Relaxed structures: P-6m2 WC(10-10) on I4/mmm TiH2(112)

10 cells of WC(10-10) on 6 of TiH2(112), with [1-21-9] along [1-10]; the film is strained by +1.4% and −0.2% in the plane and −0.3% along its normal. The learned potential PET-MAD placed the film on the substrate, for up to three pairs of terminations. DFT then relaxed up to 6 Å on each side of the interface, with the rest of the substrate held and the rest of the film rigid, and the same atoms of each slab alone.

The interface (50 C, 84 H, 42 Ti and 50 W atoms), relaxed in r2SCAN+rVV10:
226
Lattice="0 9.0337 0 -9.2189 0 0 0 0 35.84" pbc="T T F"
H -7.157 1.082 6.936
H -4.085 1.082 6.936
H -1.012 1.082 6.936
H -7.155 3.428 6.938
H -4.082 3.428 6.938
H -1.009 3.428 6.938
H -7.157 5.599 6.936
H -4.085 5.599 6.936
H -1.012 5.599 6.936
H -7.155 7.945 6.938
H -4.082 7.945 6.938
H -1.009 7.945 6.938
Ti -8.688 4.515 7.351
Ti -5.615 4.515 7.351
Ti -2.542 4.515 7.351
Ti -8.688 9.032 7.351
Ti -5.615 9.032 7.351
Ti -2.542 9.032 7.351
Ti -7.178 2.256 8.494
Ti -4.105 2.256 8.494
Ti -1.032 2.256 8.494
Ti -7.178 6.773 8.494
Ti -4.105 6.773 8.494
Ti -1.032 6.773 8.494
H -8.714 1.2 8.65
H -5.641 1.2 8.65
H -2.568 1.2 8.65
H -8.714 3.314 8.649
H -5.641 3.314 8.649
H -2.568 3.314 8.649
H -8.714 5.716 8.65
H -5.641 5.716 8.65
H -2.568 5.716 8.65
H -8.714 7.83 8.649
H -5.641 7.83 8.649
H -2.568 7.83 8.649
Ti -8.758 0 10.102
Ti -5.686 0 10.102
Ti -2.613 0 10.102
H -7.224 1.142 10.076
H -4.151 1.142 10.076
H -1.078 1.142 10.076
H -7.225 3.369 10.076
H -4.152 3.369 10.076
H -1.079 3.369 10.076
Ti -8.758 4.516 10.102
Ti -5.686 4.516 10.102
Ti -2.613 4.516 10.102
H -7.224 5.659 10.076
H -4.151 5.659 10.076
H -1.078 5.659 10.076
H -7.225 7.886 10.076
H -4.152 7.886 10.076
H -1.079 7.886 10.076
H -8.849 1.129 11.602
H -5.776 1.129 11.602
H -2.703 1.129 11.602
Ti -7.312 2.258 11.602
Ti -4.24 2.258 11.602
Ti -1.167 2.258 11.602
H -8.849 3.388 11.602
H -5.776 3.388 11.602
H -2.703 3.388 11.602
H -8.849 5.646 11.602
H -5.776 5.646 11.602
H -2.703 5.646 11.602
Ti -7.312 6.775 11.602
Ti -4.24 6.775 11.602
Ti -1.167 6.775 11.602
H -8.849 7.904 11.602
H -5.776 7.904 11.602
H -2.703 7.904 11.602
Ti -8.905 0.004 13.134
Ti -5.823 0.008 13.139
H -4.27 1.115 13.146
Ti -5.804 4.518 13.121
Ti -2.731 4.507 13.147
H -7.342 5.642 13.145
H -7.356 7.928 13.132
Ti -2.751 9.015 13.145
H -7.353 1.135 13.167
H -1.212 1.127 13.155
H -7.339 3.39 13.167
H -4.266 3.387 13.152
H -1.186 3.385 13.171
Ti -8.881 4.519 13.158
H -4.261 5.638 13.159
H -1.197 5.643 13.18
H -4.282 7.902 13.167
H -1.207 7.886 13.178
H -8.882 1.131 14.718
H -5.836 1.116 14.731
H -2.741 1.109 14.72
Ti -4.285 2.235 14.708
Ti -7.348 2.274 14.735
Ti -1.192 2.257 14.731
H -5.804 3.417 14.707
H -2.737 3.367 14.708
H -8.885 5.649 14.749
H -5.815 5.638 14.698
Ti -7.36 6.808 14.678
Ti -4.29 6.751 14.74
H -8.928 7.892 14.704
H -5.817 7.926 14.724
H -2.765 7.887 14.735
H -8.863 3.425 14.77
H -2.751 5.581 14.753
Ti -1.247 6.739 14.767
H -4.334 3.311 16.145
H -7.253 5.73 16.104
H -7.375 7.916 16.146
H -4.339 1.131 16.176
H -7.232 3.397 16.222
H -1.137 3.4 16.163
H -1.203 5.521 16.2
H -4.217 5.621 16.184
H -4.313 7.921 16.202
H -7.377 1.118 16.258
H -1.192 1.169 16.277
H -1.306 7.889 16.301
Ti -8.909 8.988 16.3
Ti -2.852 0.066 16.37
Ti -8.675 4.603 16.41
Ti -5.754 4.58 16.401
Ti -5.846 0.002 16.48
Ti -2.777 4.276 16.46
C -4.501 4.328 18.138
C -5.494 1.508 18.248
C -7.25 5.114 18.155
C -2.671 0.666 18.314
C -1.839 3.437 18.288
C -6.336 7.938 18.267
C -9.132 8.797 18.309
C -8.257 2.525 18.355
C -0.802 6.037 18.411
C -3.555 7.016 18.412
W -7.283 0.67 19
W -0.84 1.581 19.01
W -3.604 2.486 18.994
W -6.376 3.343 19.002
W -5.445 6.116 18.98
W -8.203 6.977 18.986
W -1.748 7.891 19.029
W -4.511 8.804 19.031
W -9.151 4.267 19.078
W -2.678 5.228 19.086
C -1.287 0.225 20.695
C -4.061 1.131 20.701
C -6.833 2.019 20.704
C -0.393 2.909 20.715
C -3.157 3.822 20.696
C -5.902 4.737 20.654
C -8.65 5.652 20.706
C -2.202 6.56 20.742
C -4.979 7.449 20.713
C -7.746 8.344 20.687
W -5.907 0.22 21.54
W -8.672 1.12 21.538
W -2.224 2.027 21.531
W -4.988 2.932 21.524
W -7.745 3.83 21.537
W -4.064 5.641 21.54
W -6.82 6.542 21.52
W -0.358 7.447 21.539
W -3.134 8.357 21.545
W -1.295 4.737 21.554
C -2.676 0.671 23.214
C -5.441 1.574 23.214
C -8.207 2.478 23.214
C -1.754 3.381 23.214
C -4.519 4.284 23.214
C -7.285 5.188 23.214
C -0.832 6.091 23.214
C -3.597 6.995 23.214
C -6.363 7.898 23.214
C -9.129 8.801 23.214
W -7.288 0.673 24.049
W -0.835 1.576 24.049
W -3.601 2.48 24.049
W -6.366 3.383 24.049
W -9.132 4.286 24.049
W -2.679 5.19 24.049
W -5.444 6.093 24.049
W -8.21 6.997 24.049
W -1.757 7.9 24.049
W -4.522 8.803 24.049
C -1.297 0.22 25.716
C -4.062 1.123 25.716
C -6.828 2.026 25.716
C -0.375 2.93 25.716
C -3.141 3.833 25.716
C -5.906 4.737 25.716
C -8.672 5.64 25.716
C -2.219 6.543 25.716
C -4.984 7.447 25.716
C -7.75 8.35 25.716
W -5.906 0.222 26.567
W -8.672 1.125 26.567
W -2.219 2.029 26.567
W -4.985 2.932 26.567
W -7.75 3.836 26.567
W -1.297 4.739 26.567
W -4.063 5.642 26.567
W -6.828 6.546 26.567
W -0.375 7.449 26.567
W -3.141 8.352 26.567
C -2.683 0.673 28.271
C -5.449 1.576 28.271
C -8.215 2.48 28.271
C -1.762 3.383 28.271
C -4.527 4.286 28.271
C -7.293 5.19 28.271
C -0.84 6.093 28.271
C -3.605 6.997 28.271
C -6.371 7.9 28.271
C -9.137 8.803 28.271
W -7.292 0.673 28.987
W -0.839 1.577 28.987
W -3.605 2.48 28.987
W -6.37 3.383 28.987
W -9.136 4.287 28.987
W -2.683 5.19 28.987
W -5.449 6.093 28.987
W -8.214 6.997 28.987
W -1.761 7.9 28.987
W -4.527 8.804 28.987

The strained slab of P-6m2 WC(10-10) alone (50 C and 50 W atoms), relaxed in r2SCAN+rVV10:
100
Lattice="0 9.0337 0 -9.2189 0 0 0 0 24" pbc="T T F"
C -2.555 0.686 6.703
C -5.321 1.59 6.703
C -8.086 2.493 6.703
C -1.633 3.396 6.703
C -4.399 4.3 6.703
C -7.164 5.203 6.703
C -0.711 6.106 6.703
C -3.477 7.01 6.703
C -6.242 7.913 6.703
C -9.008 8.817 6.703
W -7.165 0.686 7.298
W -0.712 1.59 7.298
W -3.477 2.493 7.298
W -6.243 3.396 7.298
W -9.008 4.3 7.298
W -2.555 5.203 7.298
W -5.321 6.107 7.298
W -8.087 7.01 7.298
W -1.633 7.913 7.298
W -4.399 8.817 7.298
C -1.172 0.234 9.011
C -3.938 1.138 9.011
C -6.704 2.041 9.011
C -0.25 2.945 9.011
C -3.016 3.848 9.011
C -5.782 4.751 9.011
C -8.547 5.655 9.011
C -2.094 6.558 9.011
C -4.86 7.461 9.011
C -7.625 8.365 9.011
W -5.782 0.234 9.835
W -8.547 1.138 9.835
W -2.094 2.041 9.835
W -4.86 2.945 9.835
W -7.625 3.848 9.835
W -1.172 4.751 9.835
W -3.938 5.655 9.835
W -6.703 6.558 9.835
W -0.25 7.461 9.835
W -3.016 8.365 9.835
C -2.554 0.685 11.513
C -5.319 1.589 11.513
C -8.085 2.492 11.513
C -1.632 3.395 11.513
C -4.397 4.299 11.513
C -7.163 5.202 11.513
C -0.71 6.106 11.513
C -3.476 7.009 11.513
C -6.241 7.912 11.513
C -9.007 8.816 11.513
W -7.166 0.687 12.348
W -0.713 1.591 12.348
W -3.479 2.494 12.348
W -6.245 3.397 12.348
W -9.01 4.301 12.348
W -2.557 5.204 12.348
W -5.323 6.107 12.348
W -8.088 7.011 12.348
W -1.635 7.914 12.348
W -4.401 8.818 12.348
C -1.175 0.234 14.016
C -3.941 1.138 14.016
C -6.706 2.041 14.016
C -0.253 2.944 14.016
C -3.019 3.848 14.016
C -5.785 4.751 14.016
C -8.55 5.654 14.016
C -2.097 6.558 14.016
C -4.863 7.461 14.016
C -7.628 8.364 14.016
W -5.785 0.236 14.866
W -8.55 1.14 14.866
W -2.097 2.043 14.866
W -4.863 2.947 14.866
W -7.628 3.85 14.866
W -1.175 4.753 14.866
W -3.941 5.657 14.866
W -6.707 6.56 14.866
W -0.253 7.463 14.866
W -3.019 8.367 14.866
C -2.562 0.687 16.571
C -5.327 1.591 16.571
C -8.093 2.494 16.571
C -1.64 3.397 16.571
C -4.405 4.301 16.571
C -7.171 5.204 16.571
C -0.718 6.107 16.571
C -3.483 7.011 16.571
C -6.249 7.914 16.571
C -9.015 8.818 16.571
W -7.171 0.688 17.287
W -0.717 1.591 17.287
W -3.483 2.494 17.287
W -6.249 3.398 17.287
W -9.014 4.301 17.287
W -2.561 5.205 17.287
W -5.327 6.108 17.287
W -8.092 7.011 17.287
W -1.639 7.915 17.287
W -4.405 8.818 17.287
